Relaxed structures from a DFT study of Au on Mo's site at the 1/2⟨111⟩ 71° mixed dislocation in Mo (Im-3m)

They can include metastable forms and reference structures, such as a clean host or a free molecule. Learned potentials proposed many of the starting structures, and made any amorphous part.

The defect in the dipole's cell (AuMo608), relaxed in PBEsol with the first 414 atoms held:
609
Lattice="37.2058 0 -0.4518 1.2365 31.0146 0.4354 0 0 8.1315" pbc="T T T"
Mo 36.503 13.11 -0.17
Mo 25.064 1.937 -0.149
Mo 32.927 1.933 -0.083
Mo 28.993 4.07 -0.117
Mo 36.82 4.25 -0.085
Mo 21.181 4.267 -0.144
Mo 25.13 6.333 -0.12
Mo 32.86 6.316 -0.112
Mo 17.371 6.608 -0.111
Mo 28.992 8.49 -0.117
Mo 36.648 8.634 -0.127
Mo 21.357 8.67 -0.1
Mo 32.789 10.741 -0.128
Mo 25.204 10.775 -0.101
Mo 21.506 13.174 -0.055
Mo 13.905 9.036 0.001
Mo 17.725 11.089 -0.047
Mo 14.124 13.567 0.037
Mo 17.855 15.637 0.018
Mo 10.41 11.468 0.111
Mo 10.399 15.875 0.106
Mo 6.924 9.01 0.228
Mo 6.688 13.537 0.182
Mo 2.95 15.581 0.2
Mo 22.271 30.952 0.219
Mo 3.434 6.584 0.337
Mo 3.089 11.046 0.273
Mo 3.693 2.279 0.429
Mo 7.634 4.643 0.438
Mo 38.205 30.953 0.424
Mo 7.77 0.3 0.521
Mo 15.705 0.194 0.643
Mo 11.747 2.535 0.604
Mo 19.779 2.158 0.719
Mo 15.888 4.507 0.737
Mo 11.963 6.821 0.708
Mo 27.685 1.873 0.775
Mo 35.569 2.031 0.842
Mo 31.592 4.093 0.797
Mo 23.794 4.17 0.767
Mo 27.705 6.286 0.785
Mo 35.445 6.386 0.794
Mo 19.969 6.503 0.786
Mo 31.546 8.502 0.784
Mo 23.896 8.584 0.795
Mo 16.336 8.886 0.841
Mo 27.727 10.72 0.792
Mo 35.31 10.815 0.764
Mo 20.198 10.967 0.831
Mo 16.582 13.432 0.902
Mo 5.072 28.987 0.946
Mo 9.275 9.206 1.041
Mo 12.848 11.391 0.952
Mo 9.16 13.642 1.036
Mo 12.898 15.846 0.98
Mo 16.654 17.957 0.961
Mo 9.136 18.08 1.014
Mo 5.331 20.204 1.024
Mo 12.914 20.298 0.997
Mo 16.745 22.435 0.993
Mo 9.094 22.517 1.004
Mo 5.196 24.632 0.994
Mo 12.935 24.733 1.003
Mo 16.847 26.849 1.021
Mo 9.049 26.926 0.991
Mo 12.955 29.146 1.013
Mo 5.542 11.198 1.137
Mo 5.418 15.718 1.07
Mo 6.079 6.699 1.244
Mo 1.978 8.735 1.219
Mo 1.771 13.242 1.159
Mo 2.253 4.361 1.279
Mo 2.436 0.066 1.365
Mo 6.379 2.417 1.367
Mo 10.411 0.344 1.469
Mo 10.405 4.759 1.465
Mo 18.37 0.067 1.57
Mo 22.428 2.039 1.639
Mo 14.434 2.425 1.569
Mo 30.302 1.872 1.702
Mo 26.396 4.1 1.68
Mo 34.199 4.157 1.712
Mo 18.549 4.379 1.656
Mo 30.28 6.28 1.691
Mo 22.553 6.41 1.687
Mo 14.726 6.717 1.691
Mo 26.442 8.519 1.693
Mo 34.1 8.553 1.686
Mo 18.83 8.77 1.719
Mo 30.258 10.707 1.687
Mo 22.694 10.862 1.719
Mo 15.277 11.234 1.798
Mo 19.039 13.299 1.776
Mo 11.562 9.219 1.891
Mo 11.65 13.653 1.893
Mo 7.902 15.827 1.942
Mo 15.384 15.757 1.855
Mo 11.649 18.09 1.903
Mo 15.437 20.244 1.889
Mo 7.852 20.278 1.916
Mo 3.993 22.384 1.915
Mo 11.648 22.529 1.905
Mo 7.78 24.703 1.9
Mo 15.511 24.686 1.909
Mo 3.821 26.769 1.873
Mo 11.648 26.949 1.905
Mo 7.714 29.086 1.871
Mo 15.577 29.082 1.937
Mo 7.973 11.368 1.982
Mo 4.231 13.387 2.03
Mo 4.138 17.908 1.959
Mo 0.83 6.478 2.149
Mo 4.482 8.855 2.097
Mo 0.609 10.919 2.105
Mo 1.02 2.149 2.216
Mo 4.919 4.491 2.198
Mo 8.834 6.815 2.218
Mo 35.532 30.827 2.206
Mo 5.109 0.192 2.293
Mo 9.07 2.532 2.331
Mo 13.05 0.301 2.416
Mo 17.114 2.289 2.507
Mo 13.177 4.653 2.495
Mo 36.503 13.11 2.54
Mo 25.064 1.937 2.562
Mo 32.927 1.933 2.628
Mo 28.993 4.07 2.593
Mo 36.82 4.25 2.625
Mo 21.181 4.267 2.567
Mo 25.13 6.333 2.59
Mo 32.86 6.316 2.599
Mo 17.371 6.608 2.6
Mo 28.992 8.49 2.594
Mo 36.648 8.634 2.584
Mo 21.357 8.67 2.61
Mo 32.789 10.741 2.583
Mo 25.204 10.775 2.61
Mo 13.905 9.036 2.712
Mo 17.725 11.089 2.663
Mo 21.506 13.174 2.656
Mo 14.124 13.567 2.748
Mo 17.855 15.637 2.729
Mo 2.414 28.87 2.735
Mo 10.41 11.467 2.822
Mo 10.399 15.875 2.816
Mo 6.629 18.014 2.839
Mo 14.158 18.044 2.789
Mo 2.826 20.1 2.846
Mo 17.947 20.157 2.78
Mo 10.383 20.311 2.812
Mo 6.541 22.465 2.813
Mo 14.199 22.5 2.805
Mo 2.604 24.541 2.802
Mo 18.088 24.609 2.811
Mo 10.36 24.739 2.807
Mo 6.441 26.862 2.786
Mo 14.244 26.919 2.819
Mo 10.339 29.147 2.796
Mo 6.924 9.01 2.939
Mo 6.688 13.537 2.893
Mo 2.95 15.581 2.911
Mo 18.212 28.98 2.86
Mo 22.271 30.952 2.93
Mo 3.434 6.584 3.047
Mo 3.089 11.046 2.983
Mo 3.693 2.279 3.139
Mo 7.634 4.643 3.148
Mo 38.205 30.953 3.135
Mo 7.77 0.3 3.232
Mo 11.747 2.535 3.315
Mo 15.705 0.194 3.353
Mo 19.779 2.158 3.43
Mo 15.888 4.507 3.448
Mo 11.963 6.821 3.419
Mo 27.685 1.873 3.485
Mo 31.592 4.093 3.508
Mo 23.794 4.17 3.477
Mo 27.705 6.286 3.495
Mo 35.445 6.386 3.505
Mo 19.969 6.503 3.497
Mo 31.546 8.502 3.495
Mo 23.896 8.584 3.505
Mo 27.727 10.72 3.502
Mo 35.31 10.815 3.475
Mo 20.198 10.967 3.542
Mo 35.569 2.031 3.553
Mo 16.336 8.886 3.552
Mo 16.582 13.432 3.612
Mo 12.848 11.391 3.662
Mo 9.16 13.642 3.746
Mo 12.898 15.846 3.691
Mo 16.654 17.957 3.672
Mo 9.136 18.08 3.725
Mo 5.331 20.204 3.735
Mo 12.914 20.298 3.707
Mo 16.745 22.435 3.704
Mo 9.094 22.517 3.714
Mo 5.196 24.632 3.704
Mo 12.935 24.733 3.714
Mo 16.847 26.849 3.732
Mo 9.049 26.926 3.701
Mo 5.072 28.987 3.657
Mo 12.955 29.146 3.724
Mo 9.274 9.205 3.752
Mo 5.542 11.198 3.848
Mo 5.418 15.718 3.78
Mo 1.978 8.735 3.929
Mo 1.771 13.242 3.869
Mo 2.253 4.361 3.99
Mo 6.079 6.699 3.954
Mo 2.436 0.066 4.075
Mo 6.379 2.417 4.078
Mo 10.411 0.344 4.179
Mo 10.405 4.759 4.176
Mo 18.37 0.067 4.28
Mo 22.428 2.039 4.349
Mo 14.434 2.425 4.279
Mo 30.302 1.872 4.413
Mo 26.396 4.1 4.39
Mo 34.199 4.157 4.423
Mo 18.549 4.379 4.367
Mo 30.28 6.28 4.402
Mo 22.553 6.41 4.398
Mo 14.726 6.717 4.402
Mo 26.442 8.519 4.404
Mo 34.1 8.553 4.396
Mo 18.83 8.77 4.429
Mo 30.258 10.707 4.397
Mo 22.694 10.862 4.429
Mo 15.277 11.234 4.509
Mo 19.039 13.299 4.487
Mo 11.562 9.219 4.602
Mo 11.65 13.653 4.603
Mo 15.384 15.757 4.565
Mo 11.649 18.09 4.613
Mo 15.437 20.244 4.6
Mo 7.852 20.278 4.627
Mo 3.993 22.384 4.626
Mo 11.648 22.529 4.616
Mo 7.78 24.703 4.61
Mo 15.511 24.686 4.619
Mo 3.821 26.769 4.584
Mo 11.648 26.949 4.616
Mo 7.714 29.086 4.581
Mo 15.577 29.082 4.647
Mo 7.973 11.368 4.693
Mo 4.231 13.387 4.741
Mo 7.902 15.827 4.653
Mo 4.138 17.908 4.669
Mo 4.482 8.855 4.808
Mo 0.609 10.919 4.816
Mo 1.02 2.149 4.926
Mo 4.919 4.491 4.909
Mo 0.83 6.478 4.86
Mo 8.834 6.815 4.928
Mo 35.532 30.827 4.917
Mo 5.109 0.192 5.004
Mo 9.07 2.532 5.041
Mo 13.05 0.301 5.126
Mo 17.114 2.289 5.218
Mo 13.177 4.653 5.205
Mo 25.064 1.937 5.272
Mo 32.927 1.933 5.338
Mo 28.993 4.07 5.304
Mo 36.82 4.25 5.336
Mo 21.181 4.267 5.277
Mo 25.13 6.333 5.301
Mo 32.86 6.316 5.309
Mo 17.371 6.608 5.31
Mo 28.992 8.49 5.304
Mo 36.648 8.634 5.294
Mo 21.357 8.67 5.321
Mo 32.788 10.741 5.293
Mo 25.204 10.775 5.32
Mo 36.503 13.11 5.251
Mo 13.905 9.036 5.422
Mo 17.725 11.089 5.374
Mo 21.506 13.174 5.366
Mo 17.855 15.637 5.439
Mo 2.414 28.87 5.445
Mo 10.41 11.467 5.532
Mo 14.124 13.567 5.459
Mo 10.399 15.875 5.527
Mo 14.158 18.044 5.5
Mo 17.947 20.157 5.49
Mo 10.383 20.311 5.522
Mo 6.541 22.465 5.524
Mo 14.199 22.5 5.516
Mo 2.604 24.541 5.512
Mo 18.088 24.609 5.522
Mo 10.36 24.739 5.518
Mo 6.441 26.862 5.497
Mo 14.244 26.919 5.529
Mo 10.339 29.147 5.507
Mo 6.924 9.01 5.649
Mo 6.688 13.537 5.603
Mo 2.95 15.581 5.621
Mo 6.629 18.014 5.55
Mo 2.826 20.1 5.556
Mo 18.212 28.98 5.57
Mo 22.271 30.952 5.64
Mo 3.089 11.046 5.694
Mo 3.693 2.279 5.85
Mo 3.434 6.584 5.758
Mo 38.205 30.953 5.845
Mo 7.77 0.3 5.942
Mo 7.634 4.642 5.859
Mo 11.747 2.535 6.025
Mo 15.705 0.194 6.064
Mo 19.779 2.158 6.14
Mo 11.963 6.821 6.129
Mo 27.685 1.873 6.196
Mo 31.592 4.093 6.218
Mo 23.794 4.17 6.188
Mo 15.888 4.507 6.158
Mo 27.705 6.286 6.206
Mo 35.445 6.386 6.215
Mo 19.969 6.503 6.207
Mo 31.546 8.502 6.205
Mo 23.896 8.584 6.216
Mo 27.727 10.72 6.213
Mo 35.31 10.815 6.185
Mo 35.569 2.031 6.263
Mo 16.336 8.886 6.262
Mo 20.198 10.967 6.252
Mo 16.582 13.432 6.323
Mo 12.848 11.39 6.373
Mo 12.898 15.846 6.401
Mo 16.654 17.957 6.382
Mo 9.136 18.08 6.435
Mo 5.331 20.204 6.445
Mo 12.914 20.298 6.418
Mo 16.745 22.435 6.415
Mo 9.094 22.517 6.425
Mo 5.196 24.632 6.415
Mo 12.935 24.733 6.424
Mo 16.847 26.849 6.442
Mo 9.049 26.926 6.412
Mo 5.072 28.987 6.367
Mo 12.955 29.146 6.434
Mo 9.274 9.206 6.463
Mo 9.16 13.642 6.457
Mo 5.418 15.718 6.491
Mo 1.978 8.735 6.64
Mo 5.542 11.198 6.558
Mo 1.771 13.242 6.58
Mo 2.253 4.361 6.7
Mo 6.079 6.699 6.665
Mo 2.436 0.066 6.786
Mo 6.379 2.417 6.789
Mo 10.411 0.344 6.89
Mo 10.405 4.758 6.887
Mo 18.37 0.067 6.991
Mo 14.434 2.425 6.99
Mo 30.302 1.872 7.124
Mo 22.428 2.039 7.06
Mo 26.396 4.1 7.101
Mo 34.199 4.157 7.134
Mo 18.549 4.379 7.078
Mo 30.28 6.28 7.113
Mo 22.553 6.41 7.109
Mo 14.726 6.717 7.113
Mo 26.442 8.519 7.115
Mo 34.1 8.553 7.107
Mo 18.83 8.77 7.14
Mo 30.258 10.707 7.108
Mo 22.694 10.862 7.14
Mo 15.277 11.234 7.22
Mo 19.039 13.299 7.198
Mo 11.562 9.219 7.313
Mo 11.65 13.653 7.314
Mo 15.384 15.757 7.276
Mo 11.649 18.09 7.324
Mo 15.437 20.244 7.311
Mo 7.852 20.278 7.338
Mo 3.993 22.384 7.337
Mo 11.648 22.529 7.327
Mo 7.78 24.703 7.321
Mo 15.511 24.686 7.33
Mo 3.821 26.769 7.295
Mo 11.648 26.949 7.327
Mo 7.714 29.086 7.292
Mo 7.973 11.368 7.404
Mo 7.902 15.827 7.364
Mo 4.138 17.908 7.38
Mo 15.577 29.082 7.358
Mo 4.482 8.855 7.519
Mo 0.609 10.919 7.527
Mo 4.231 13.387 7.452
Mo 1.02 2.149 7.637
Mo 4.919 4.491 7.62
Mo 0.83 6.478 7.571
Mo 8.834 6.815 7.639
Mo 35.532 30.827 7.627
Mo 5.109 0.192 7.715
Mo 13.05 0.301 7.837
Mo 9.07 2.532 7.752
Mo 17.114 2.289 7.929
Mo 13.177 4.653 7.916
Mo 14.158 18.044 8.211
Mo 17.947 20.157 8.201
Mo 10.383 20.311 8.233
Mo 6.541 22.465 8.235
Mo 14.199 22.5 8.227
Mo 2.604 24.541 8.223
Mo 18.088 24.609 8.233
Mo 10.36 24.739 8.229
Mo 6.441 26.862 8.208
Mo 14.244 26.919 8.24
Mo 2.414 28.87 8.156
Mo 10.339 29.147 8.218
Mo 6.629 18.014 8.261
Mo 2.826 20.1 8.267
Mo 18.212 28.98 8.281
Mo 32.737 15.197 -0.155
Mo 28.992 12.93 -0.116
Mo 25.257 15.26 -0.071
Mo 21.599 17.716 0.006
Mo 21.804 22.248 0.062
Mo 25.924 24.285 0.089
Mo 22.096 26.638 0.129
Mo 26.209 28.588 0.222
Mo 30.257 26.264 0.344
Mo 30.23 30.677 0.324
Mo 34.268 28.607 0.427
Mo 34.575 24.325 0.555
Mo 35.221 15.303 0.719
Mo 35.096 19.822 0.654
Mo 31.505 12.94 0.774
Mo 23.986 13.059 0.824
Mo 27.742 15.172 0.803
Mo 31.48 17.381 0.755
Mo 27.774 19.602 0.835
Mo 31.438 21.826 0.801
Mo 20.319 15.508 0.893
Mo 24.059 17.582 0.876
Mo 24.295 22.126 0.931
Mo 20.44 20.049 0.951
Mo 1.457 22.283 1.024
Mo 20.672 24.516 0.997
Mo 24.763 26.501 1.047
Mo 1.184 26.658 0.963
Mo 1.663 17.776 1.083
Mo 20.863 28.86 1.068
Mo 24.937 30.823 1.146
Mo 28.781 24.242 1.19
Mo 28.896 28.483 1.194
Mo 32.873 30.721 1.271
Mo 33.016 26.385 1.368
Mo 36.951 28.742 1.362
Mo 37.552 19.972 1.52
Mo 37.212 24.436 1.455
Mo 37.691 15.438 1.589
Mo 33.95 17.487 1.61
Mo 33.737 22.009 1.581
Mo 26.483 12.972 1.707
Mo 34.012 13.006 1.659
Mo 30.242 15.147 1.682
Mo 26.513 17.441 1.741
Mo 30.216 19.575 1.663
Mo 26.761 21.966 1.713
Mo 22.784 15.378 1.766
Mo 19.133 17.843 1.84
Mo 22.913 19.926 1.825
Mo 19.282 22.349 1.885
Mo 23.277 24.407 1.89
Mo 19.461 26.752 1.93
Mo 27.469 26.365 2.019
Mo 23.53 28.726 1.992
Mo 27.59 30.717 2.086
Mo 31.578 28.493 2.178
Mo 31.797 24.199 2.305
Mo 35.727 26.53 2.307
Mo 36.161 22.165 2.414
Mo 36.407 17.633 2.473
Mo 32.666 19.655 2.526
Mo 28.992 12.931 2.595
Mo 32.737 15.197 2.557
Mo 25.255 15.256 2.641
Mo 28.994 17.365 2.601
Mo 29.088 21.836 2.598
Mo 21.601 17.716 2.716
Mo 25.358 19.779 2.681
Mo 21.805 22.248 2.77
Mo 25.932 24.294 2.796
Mo 22.096 26.638 2.838
Mo 26.209 28.589 2.936
Mo 30.229 30.676 3.035
Mo 30.255 26.279 3.061
Mo 34.265 28.605 3.137
Mo 34.565 24.321 3.264
Mo 35.223 15.303 3.429
Mo 35.094 19.825 3.369
Mo 31.504 12.939 3.483
Mo 23.987 13.061 3.535
Mo 27.74 15.171 3.512
Mo 31.474 17.391 3.459
Mo 27.788 19.622 3.532
Mo 31.348 21.801 3.497
Mo 20.319 15.508 3.602
Mo 24.059 17.578 3.584
Mo 24.313 22.127 3.625
Mo 20.438 20.048 3.66
Mo 1.458 22.282 3.735
Mo 20.673 24.517 3.706
Mo 1.184 26.658 3.673
Mo 1.663 17.776 3.794
Mo 24.762 26.503 3.758
Mo 20.864 28.859 3.779
Mo 28.729 24.228 3.853
Mo 28.898 28.485 3.905
Mo 24.938 30.821 3.856
Mo 32.873 30.723 3.981
Mo 33.011 26.378 4.075
Mo 36.951 28.742 4.072
Mo 37.551 19.971 4.231
Mo 37.21 24.436 4.167
Mo 37.69 15.438 4.3
Mo 33.947 17.485 4.322
Mo 33.695 22.016 4.292
Mo 26.484 12.972 4.42
Mo 34.011 13.008 4.37
Mo 30.243 15.146 4.393
Mo 30.222 19.558 4.382
Mo 26.726 21.962 4.44
Mo 22.782 15.378 4.477
Mo 26.521 17.456 4.454
Mo 22.909 19.925 4.533
Mo 19.134 17.843 4.551
Mo 19.284 22.348 4.596
Mo 23.274 24.41 4.598
Mo 19.462 26.752 4.641
Mo 27.481 26.36 4.735
Mo 23.53 28.726 4.703
Mo 27.592 30.716 4.798
Mo 31.576 28.493 4.889
Mo 31.823 24.205 5.018
Mo 35.729 26.531 5.016
Mo 36.159 22.163 5.118
Mo 36.406 17.633 5.182
Mo 32.657 19.661 5.239
Mo 28.992 12.93 5.305
Mo 32.739 15.194 5.265
Mo 25.256 15.258 5.349
Mo 28.99 17.363 5.31
Mo 29.034 21.785 5.273
Mo 21.6 17.717 5.426
Mo 25.349 19.765 5.385
Mo 21.802 22.247 5.476
Mo 25.93 24.302 5.505
Mo 22.096 26.637 5.549
Mo 26.21 28.588 5.648
Mo 30.231 30.676 5.746
Mo 30.248 26.257 5.773
Mo 34.265 28.605 5.846
Mo 34.573 24.323 5.973
Mo 35.221 15.303 6.141
Mo 35.09 19.825 6.077
Mo 31.506 12.939 6.195
Mo 23.987 13.061 6.247
Mo 27.742 15.172 6.223
Mo 31.48 17.373 6.171
Mo 31.311 21.832 6.223
Mo 20.319 15.507 6.313
Mo 24.056 17.579 6.297
Mo 27.791 19.633 6.257
Mo 24.263 22.122 6.335
Mo 20.437 20.049 6.372
Mo 1.457 22.283 6.445
Mo 20.67 24.516 6.418
Mo 1.184 26.658 6.384
Mo 1.664 17.776 6.505
Mo 28.717 24.166 6.534
Mo 24.764 26.502 6.471
Mo 20.863 28.86 6.489
Mo 28.899 28.479 6.616
Mo 24.936 30.823 6.568
Mo 32.873 30.722 6.692
Mo 33.023 26.388 6.782
Mo 36.952 28.742 6.783
Mo 37.549 19.973 6.94
Mo 37.21 24.434 6.876
Mo 37.69 15.438 7.01
Mo 33.947 17.491 7.032
Mo 33.705 22.017 6.984
Mo 26.483 12.974 7.129
Mo 34.012 13.005 7.081
Mo 30.241 15.146 7.102
Mo 30.232 19.531 7.088
Mo 26.616 21.957 7.117
Mo 22.783 15.378 7.187
Mo 26.514 17.445 7.157
Mo 22.908 19.922 7.245
Mo 19.134 17.843 7.262
Mo 19.282 22.349 7.307
Mo 23.269 24.411 7.312
Mo 27.483 26.34 7.441
Mo 19.461 26.752 7.351
Mo 23.53 28.726 7.413
Mo 27.592 30.715 7.508
Mo 31.577 28.49 7.6
Mo 31.872 24.225 7.715
Mo 35.728 26.532 7.727
Mo 36.157 22.164 7.827
Mo 36.408 17.633 7.892
Mo 28.99 17.36 8.022
Mo 32.659 19.666 7.951
Au 29.044 21.871 7.992
Mo 25.352 19.773 8.098
